Relaxed structures from a DFT study of interstitial Zn at the Ga core of the 30° Shockley partial in GaAs (F-43m)

They can include metastable forms and reference structures, such as a clean host or a free molecule. Learned potentials proposed many of the starting structures, and made any amorphous part.

The defect in the perfect supercell (As288Ga288Zn), relaxed in r2SCAN:
577
Lattice="20.8284 -19.6372 0 20.8284 19.6372 0 0 0 16.0337" pbc="T T T"
As 20.828 -17.18 0
Ga 23.141 -16.365 0.001
As 16.199 -13.907 0
As 23.137 -13.911 0.001
Ga 18.513 -13.09 0
Ga 25.45 -13.094 0.002
As 11.572 -10.635 0
As 18.511 -10.636 0
As 25.435 -10.639 0.006
Ga 13.885 -9.817 0
Ga 20.824 -9.819 0
Ga 27.74 -9.818 0.015
As 13.886 -7.363 0
As 20.826 -7.365 0
As 27.755 -7.364 0.006
Ga 9.258 -6.545 0
Ga 16.2 -6.546 0
Ga 23.139 -6.545 0
Ga 30.059 -6.527 0.013
As 9.258 -4.091 0
As 16.201 -4.093 0
As 23.142 -4.091 0
As 30.081 -4.075 0.006
As 37.035 -4.076 -0.001
Ga 4.629 -3.273 0
Ga 11.572 -3.274 0
Ga 18.515 -3.275 -0.001
Ga 25.457 -3.272 0
Ga 32.389 -3.243 0.015
As 4.627 -0.82 0
As 11.572 -0.82 0
As 18.516 -0.822 -0.001
As 25.457 -0.817 -0.001
As 32.395 -0.796 0.006
As 39.346 -0.811 0
Ga 0.002 0.003 0
Ga 6.941 -0.004 0
Ga 13.887 -0.003 -0.001
Ga 20.829 -0.001 -0.001
Ga 27.77 0.005 0
Ga 34.714 0.009 0.002
As 6.938 2.449 0
As 13.887 2.451 -0.001
As 20.83 2.454 -0.001
As 27.771 2.458 0
As 34.713 2.462 0.001
Ga 9.252 3.263 -0.001
Ga 16.204 3.261 0.005
Ga 23.144 3.273 -0.001
Ga 30.084 3.279 0
Ga 37.028 3.277 0.001
As 9.246 5.716 -0.001
As 16.207 5.713 0.008
As 23.145 5.728 -0.001
As 30.085 5.732 0
Ga 11.564 6.516 0.013
Ga 18.519 6.543 0.001
Ga 25.458 6.548 -0.001
Ga 32.399 6.549 0
As 11.549 8.97 0.035
As 18.531 8.999 0.008
As 25.46 9.002 0
Ga 20.841 9.82 0.005
Ga 27.773 9.822 -0.001
As 13.908 12.306 0.036
As 20.833 12.274 -0.001
As 27.773 12.275 0
Ga 16.225 13.11 0.013
Ga 23.146 13.093 -0.001
As 23.144 15.547 0
Ga 18.521 16.373 -0.001
Ga 13.93 9.789 0.074
Ga 19.67 -16.364 2.005
As 19.668 -13.91 2.005
As 26.61 -13.911 2.005
Ga 15.042 -13.089 2.004
Ga 21.981 -13.092 2.005
As 15.041 -10.635 2.004
As 21.975 -10.638 2.007
As 28.912 -10.637 2.009
Ga 10.415 -9.816 2.003
Ga 17.354 -9.818 2.004
Ga 24.285 -9.819 2.01
Ga 31.224 -9.823 2.027
As 10.415 -7.363 2.004
As 17.356 -7.365 2.004
As 24.291 -7.364 2.007
As 31.241 -7.363 2.002
Ga 12.729 -6.545 2.004
Ga 19.67 -6.547 2.004
Ga 26.603 -6.545 2.01
Ga 33.556 -6.526 2.027
As 5.787 -4.09 2.004
As 12.729 -4.091 2.004
As 19.672 -4.094 2.003
As 26.612 -4.089 2.005
As 33.551 -4.074 2.009
Ga 8.101 -3.273 2.004
Ga 15.044 -3.275 2.004
Ga 21.985 -3.273 2.003
Ga 28.924 -3.262 2.01
Ga 35.871 -3.268 2.005
As 1.158 -0.817 2.005
As 8.101 -0.819 2.004
As 15.044 -0.821 2.004
As 21.986 -0.819 2.003
As 28.925 -0.809 2.007
As 35.87 -0.814 2.005
Ga 3.472 0 2.005
Ga 10.415 -0.001 2.005
Ga 17.36 -0.007 2.005
Ga 24.3 0.001 2.003
Ga 31.237 0.014 2.01
Ga 38.185 0.003 2.005
As 17.363 2.445 2.007
As 3.47 2.454 2.005
As 10.415 2.453 2.004
As 24.301 2.455 2.003
As 31.24 2.466 2.007
As 38.184 2.457 2.005
Ga 5.784 3.272 2.005
Ga 12.734 3.262 2.007
Ga 19.674 3.27 2.004
Ga 26.614 3.276 2.004
Ga 33.556 3.278 2.005
As 12.736 5.714 2.011
As 19.677 5.725 2.004
As 26.615 5.73 2.003
As 33.556 5.731 2.005
Ga 8.096 6.545 2.005
Ga 15.054 6.518 2.018
Ga 21.99 6.545 2.005
Ga 28.928 6.55 2.003
As 21.997 9 2.007
As 28.93 9.004 2.003
Ga 17.388 9.818 2.018
Ga 24.308 9.821 2.005
As 17.372 12.272 2.011
As 24.303 12.275 2.004
Ga 19.684 13.092 2.008
Ga 26.617 13.094 2.004
As 19.674 15.547 2.004
Ga 21.987 16.366 2.005
As 15.085 8.971 2.063
As 20.827 -17.183 4.009
Ga 23.141 -16.365 4.009
As 16.197 -13.908 4.009
As 23.14 -13.91 4.009
Ga 18.511 -13.091 4.009
Ga 25.453 -13.091 4.009
As 11.571 -10.634 4.008
As 18.508 -10.637 4.009
As 25.447 -10.637 4.011
Ga 13.884 -9.817 4.008
Ga 20.82 -9.819 4.01
Ga 27.759 -9.817 4.013
As 13.885 -7.364 4.008
As 20.824 -7.365 4.009
As 27.768 -7.362 4.009
Ga 9.259 -6.544 4.008
Ga 16.199 -6.547 4.008
Ga 23.137 -6.545 4.01
Ga 30.084 -6.544 4.006
As 9.259 -4.09 4.008
As 16.201 -4.094 4.008
As 23.141 -4.091 4.008
As 30.083 -4.088 4.009
As 37.028 -4.09 4.008
Ga 4.631 -3.271 4.008
Ga 11.573 -3.273 4.008
Ga 18.516 -3.278 4.008
Ga 25.454 -3.271 4.008
Ga 32.394 -3.261 4.013
As 4.63 -0.817 4.009
As 11.573 -0.82 4.009
As 18.518 -0.825 4.008
As 25.456 -0.816 4.008
As 32.396 -0.808 4.011
As 39.342 -0.818 4.008
Ga 0 0 4.008
Ga 6.944 0.001 4.008
Ga 13.889 -0.007 4.01
Ga 20.83 -0.002 4.008
Ga 27.768 0.006 4.01
Ga 34.712 0.004 4.009
As 13.89 2.446 4.011
As 6.944 2.455 4.008
As 20.832 2.452 4.008
As 27.77 2.46 4.009
As 34.712 2.458 4.009
Ga 9.258 3.273 4.008
Ga 16.207 3.259 4.013
Ga 23.145 3.272 4.008
Ga 30.082 3.282 4.01
Ga 37.026 3.275 4.009
As 9.257 5.728 4.008
As 16.212 5.711 4.017
As 23.147 5.727 4.008
As 30.084 5.735 4.009
Ga 11.573 6.543 4.008
Ga 18.523 6.541 4.01
Ga 25.46 6.548 4.008
Ga 32.399 6.549 4.008
As 11.574 8.999 4.016
As 18.534 8.996 4.017
As 25.465 9.002 4.008
Ga 13.887 9.818 4.026
Ga 20.845 9.819 4.013
Ga 27.777 9.822 4.008
As 13.888 12.272 4.016
As 20.838 12.274 4.011
As 27.774 12.276 4.008
Ga 16.203 13.092 4.009
Ga 23.151 13.093 4.01
As 23.145 15.548 4.009
Ga 18.515 16.365 4.008
Ga 19.669 -16.364 6.012
As 19.668 -13.91 6.012
As 26.613 -13.909 6.012
Ga 15.04 -13.09 6.012
Ga 21.982 -13.092 6.012
As 15.039 -10.636 6.013
As 21.977 -10.637 6.012
As 28.925 -10.635 6.012
Ga 10.416 -9.816 6.013
Ga 17.352 -9.819 6.013
Ga 24.289 -9.818 6.012
As 10.415 -7.362 6.013
As 17.354 -7.365 6.013
As 24.296 -7.363 6.012
As 31.239 -7.361 6.012
Ga 12.729 -6.545 6.013
Ga 19.667 -6.548 6.012
Ga 26.611 -6.543 6.012
Ga 33.554 -6.545 6.012
As 5.788 -4.089 6.013
As 12.73 -4.092 6.013
As 19.671 -4.094 6.013
As 26.611 -4.089 6.012
As 33.554 -4.088 6.012
Ga 8.102 -3.271 6.013
Ga 15.045 -3.278 6.012
Ga 21.984 -3.273 6.012
Ga 28.925 -3.27 6.012
Ga 35.869 -3.272 6.012
As 1.158 -0.817 6.012
As 8.102 -0.817 6.013
As 15.046 -0.825 6.012
As 21.986 -0.819 6.012
As 28.926 -0.815 6.012
As 35.87 -0.817 6.012
Ga 3.472 0.001 6.013
Ga 10.416 0 6.012
Ga 17.362 -0.011 6.012
Ga 24.299 0.001 6.012
Ga 31.237 0.011 6.012
Ga 38.184 0 6.012
As 17.366 2.44 6.012
As 3.471 2.455 6.012
As 10.415 2.455 6.012
As 24.301 2.455 6.012
As 31.239 2.463 6.012
As 38.184 2.455 6.012
Ga 5.786 3.273 6.012
Ga 12.731 3.268 6.012
Ga 19.677 3.268 6.012
Ga 26.613 3.278 6.012
Ga 33.555 3.277 6.012
As 12.731 5.724 6.012
As 19.68 5.722 6.012
As 26.615 5.731 6.012
As 33.555 5.73 6.013
Ga 8.099 6.548 6.012
Ga 15.046 6.538 6.012
Ga 21.993 6.544 6.012
Ga 28.928 6.552 6.013
As 15.053 8.994 6.012
As 22.002 8.999 6.012
As 28.931 9.005 6.013
Ga 10.414 9.822 6.012
Ga 17.366 9.82 6.012
Ga 24.312 9.821 6.012
As 17.362 12.274 6.012
As 24.308 12.275 6.013
Ga 19.677 13.092 6.012
Ga 26.62 13.094 6.013
As 19.672 15.547 6.012
Ga 21.987 16.365 6.013
As 20.827 -17.183 8.016
Ga 23.141 -16.365 8.016
As 16.197 -13.908 8.016
As 23.14 -13.91 8.016
Ga 18.511 -13.091 8.016
Ga 25.453 -13.092 8.015
As 11.571 -10.634 8.017
As 18.508 -10.637 8.016
As 25.447 -10.637 8.013
Ga 13.884 -9.817 8.017
Ga 20.82 -9.819 8.015
Ga 27.759 -9.817 8.012
As 13.885 -7.364 8.017
As 20.824 -7.365 8.015
As 27.768 -7.362 8.015
Ga 9.259 -6.544 8.017
Ga 16.199 -6.547 8.017
Ga 23.137 -6.545 8.014
Ga 30.084 -6.544 8.019
As 9.259 -4.09 8.017
As 16.201 -4.094 8.018
As 23.141 -4.091 8.016
As 30.083 -4.088 8.015
As 37.028 -4.09 8.017
Ga 4.631 -3.271 8.016
Ga 11.573 -3.273 8.017
Ga 18.515 -3.278 8.017
Ga 25.454 -3.271 8.016
Ga 32.394 -3.261 8.012
As 4.63 -0.817 8.016
As 11.573 -0.82 8.016
As 18.518 -0.825 8.017
As 25.456 -0.816 8.016
As 32.396 -0.808 8.014
As 39.342 -0.818 8.016
Ga 0 0 8.016
Ga 6.944 0.001 8.017
Ga 13.889 -0.007 8.015
Ga 20.83 -0.002 8.017
Ga 27.768 0.006 8.014
Ga 34.712 0.004 8.015
As 13.89 2.446 8.013
As 6.944 2.455 8.017
As 20.832 2.452 8.017
As 27.77 2.46 8.016
As 34.712 2.458 8.016
Ga 9.258 3.273 8.017
Ga 16.207 3.258 8.012
Ga 23.145 3.272 8.017
Ga 30.082 3.282 8.015
Ga 37.026 3.275 8.016
As 9.257 5.728 8.017
As 16.211 5.711 8.007
As 23.147 5.727 8.017
As 30.084 5.735 8.016
Ga 11.573 6.543 8.015
Ga 18.522 6.541 8.014
Ga 25.46 6.548 8.017
Ga 32.399 6.549 8.017
As 11.574 8.999 8.009
As 18.534 8.996 8.007
As 25.465 9.002 8.017
Ga 13.887 9.818 7.998
Ga 20.845 9.819 8.012
Ga 27.776 9.822 8.017
As 13.888 12.272 8.009
As 20.838 12.274 8.013
As 27.774 12.276 8.018
Ga 16.203 13.092 8.015
Ga 23.15 13.093 8.015
As 23.145 15.548 8.016
Ga 18.515 16.365 8.017
Ga 19.67 -16.364 10.02
As 19.668 -13.91 10.02
As 26.61 -13.911 10.019
Ga 15.042 -13.089 10.021
Ga 21.981 -13.092 10.019
As 15.041 -10.635 10.021
As 21.975 -10.638 10.018
As 28.911 -10.637 10.015
Ga 10.415 -9.816 10.022
Ga 17.354 -9.818 10.021
Ga 24.285 -9.819 10.015
Ga 31.224 -9.823 9.997
As 10.415 -7.362 10.021
As 17.356 -7.365 10.021
As 24.291 -7.364 10.018
As 31.241 -7.363 10.022
Ga 12.729 -6.545 10.021
Ga 19.67 -6.547 10.021
Ga 26.603 -6.545 10.015
Ga 33.556 -6.526 9.997
As 5.787 -4.09 10.021
As 12.729 -4.091 10.021
As 19.672 -4.094 10.022
As 26.612 -4.089 10.019
As 33.551 -4.074 10.015
Ga 8.101 -3.273 10.021
Ga 15.044 -3.275 10.021
Ga 21.985 -3.273 10.021
Ga 28.924 -3.262 10.015
Ga 35.871 -3.268 10.02
As 1.158 -0.817 10.02
As 8.101 -0.819 10.021
As 15.044 -0.821 10.021
As 21.986 -0.819 10.022
As 28.925 -0.809 10.018
As 35.871 -0.814 10.019
Ga 3.472 0 10.02
Ga 10.415 -0.001 10.02
Ga 17.36 -0.007 10.02
Ga 24.3 0.001 10.021
Ga 31.237 0.014 10.015
Ga 38.185 0.003 10.02
As 17.362 2.446 10.018
As 3.47 2.454 10.02
As 10.415 2.453 10.021
As 24.301 2.455 10.022
As 31.239 2.466 10.018
As 38.184 2.457 10.02
Ga 5.784 3.272 10.02
Ga 12.734 3.262 10.017
Ga 19.674 3.27 10.02
Ga 26.614 3.276 10.021
Ga 33.556 3.278 10.02
As 12.736 5.714 10.013
As 19.677 5.725 10.02
As 26.615 5.73 10.022
As 33.556 5.732 10.021
Ga 8.096 6.545 10.02
Ga 15.054 6.517 10.007
Ga 21.99 6.545 10.02
Ga 28.928 6.55 10.021
As 15.085 8.971 9.961
As 21.996 9 10.018
As 28.93 9.004 10.022
Ga 17.388 9.818 10.007
Ga 24.307 9.821 10.02
As 17.372 12.272 10.013
As 24.303 12.275 10.021
Ga 19.684 13.092 10.017
Ga 26.617 13.094 10.021
As 19.674 15.547 10.021
Ga 21.987 16.366 10.02
Ga 13.931 9.787 11.95
As 20.828 -17.18 12.025
Ga 23.141 -16.365 12.024
As 16.199 -13.907 12.025
As 23.137 -13.911 12.024
Ga 18.513 -13.09 12.025
Ga 25.451 -13.094 12.022
As 11.572 -10.635 12.025
As 18.511 -10.636 12.025
As 25.436 -10.639 12.019
Ga 13.885 -9.817 12.025
Ga 20.824 -9.819 12.024
Ga 27.74 -9.818 12.009
As 13.886 -7.363 12.025
As 20.826 -7.365 12.025
As 27.755 -7.364 12.018
Ga 9.258 -6.545 12.025
Ga 16.2 -6.546 12.025
Ga 23.139 -6.545 12.024
Ga 30.06 -6.527 12.012
As 9.258 -4.091 12.025
As 16.201 -4.093 12.025
As 23.142 -4.091 12.025
As 30.081 -4.075 12.018
As 37.036 -4.076 12.025
Ga 4.629 -3.273 12.025
Ga 11.572 -3.274 12.025
Ga 18.515 -3.275 12.025
Ga 25.457 -3.272 12.024
Ga 32.389 -3.243 12.01
As 4.627 -0.82 12.025
As 11.572 -0.82 12.025
As 18.516 -0.822 12.025
As 25.457 -0.817 12.025
As 32.395 -0.796 12.019
As 39.346 -0.811 12.024
Ga 0.002 0.004 12.025
Ga 6.941 -0.004 12.025
Ga 13.887 -0.003 12.025
Ga 20.829 -0.001 12.025
Ga 27.77 0.005 12.024
Ga 34.715 0.008 12.023
As 6.938 2.448 12.025
As 13.887 2.451 12.026
As 20.83 2.454 12.025
As 27.771 2.458 12.025
As 34.713 2.462 12.024
Ga 9.251 3.263 12.026
Ga 16.203 3.261 12.02
Ga 23.144 3.273 12.025
Ga 30.084 3.279 12.025
Ga 37.028 3.277 12.024
As 9.246 5.715 12.025
As 16.208 5.713 12.017
As 23.145 5.728 12.025
As 30.085 5.732 12.025
Ga 11.563 6.516 12.011
Ga 18.519 6.543 12.023
Ga 25.458 6.548 12.025
Ga 32.399 6.549 12.025
As 11.549 8.969 11.989
As 18.53 8.999 12.017
As 25.46 9.002 12.025
Ga 20.841 9.82 12.02
Ga 27.773 9.821 12.025
As 13.908 12.306 11.989
As 20.832 12.274 12.026
As 27.773 12.275 12.025
Ga 16.225 13.11 12.011
Ga 23.146 13.093 12.026
As 23.144 15.546 12.025
Ga 18.521 16.374 12.026
Ga 19.673 -16.36 14.029
As 19.67 -13.906 14.029
As 26.597 -13.923 14.029
Ga 15.042 -13.089 14.029
Ga 21.984 -13.091 14.029
As 28.846 -10.665 14.029
As 15.041 -10.636 14.029
As 21.979 -10.637 14.029
Ga 31.148 -9.851 14.03
Ga 10.415 -9.816 14.029
Ga 17.355 -9.818 14.029
Ga 24.291 -9.817 14.029
As 10.415 -7.363 14.029
As 17.356 -7.364 14.029
As 24.295 -7.363 14.029
As 31.198 -7.333 14.03
Ga 12.729 -6.545 14.029
Ga 19.67 -6.547 14.029
Ga 26.609 -6.545 14.029
Ga 33.557 -6.448 14.03
As 5.787 -4.09 14.029
As 12.729 -4.091 14.029
As 19.672 -4.093 14.029
As 26.614 -4.09 14.029
As 33.556 -4.006 14.029
Ga 8.101 -3.273 14.029
Ga 15.044 -3.275 14.029
Ga 21.986 -3.273 14.029
Ga 28.926 -3.267 14.029
Ga 35.888 -3.244 14.029
As 1.156 -0.82 14.029
As 8.1 -0.819 14.029
As 15.044 -0.821 14.029
As 21.986 -0.819 14.029
As 28.927 -0.813 14.029
As 35.877 -0.797 14.029
Ga 3.469 -0.004 14.029
Ga 10.415 -0.002 14.029
Ga 17.359 -0.004 14.029
Ga 24.3 0.001 14.029
Ga 31.239 0.01 14.029
Ga 38.192 0.012 14.029
As 3.465 2.449 14.029
As 10.415 2.452 14.029
As 17.359 2.45 14.029
As 24.301 2.455 14.029
As 31.241 2.462 14.029
As 38.188 2.464 14.029
Ga 5.777 3.262 14.029
Ga 12.729 3.273 14.029
Ga 19.672 3.271 14.029
Ga 26.614 3.276 14.029
Ga 33.556 3.277 14.029
As 12.73 5.727 14.029
As 19.673 5.727 14.029
As 26.615 5.73 14.029
As 33.556 5.731 14.029
Ga 8.079 6.519 14.029
Ga 15.061 6.516 14.029
Ga 21.988 6.547 14.029
Ga 28.928 6.55 14.029
As 15.088 8.969 14.029
As 21.99 9.002 14.029
As 28.93 9.003 14.029
Ga 17.391 9.812 14.029
Ga 24.304 9.82 14.029
Zn 12.726 10.636 14.027
As 17.358 12.273 14.029
As 24.303 12.274 14.029
Ga 19.671 13.091 14.029
Ga 26.616 13.093 14.029
As 19.673 15.546 14.029
Ga 21.987 16.363 14.029
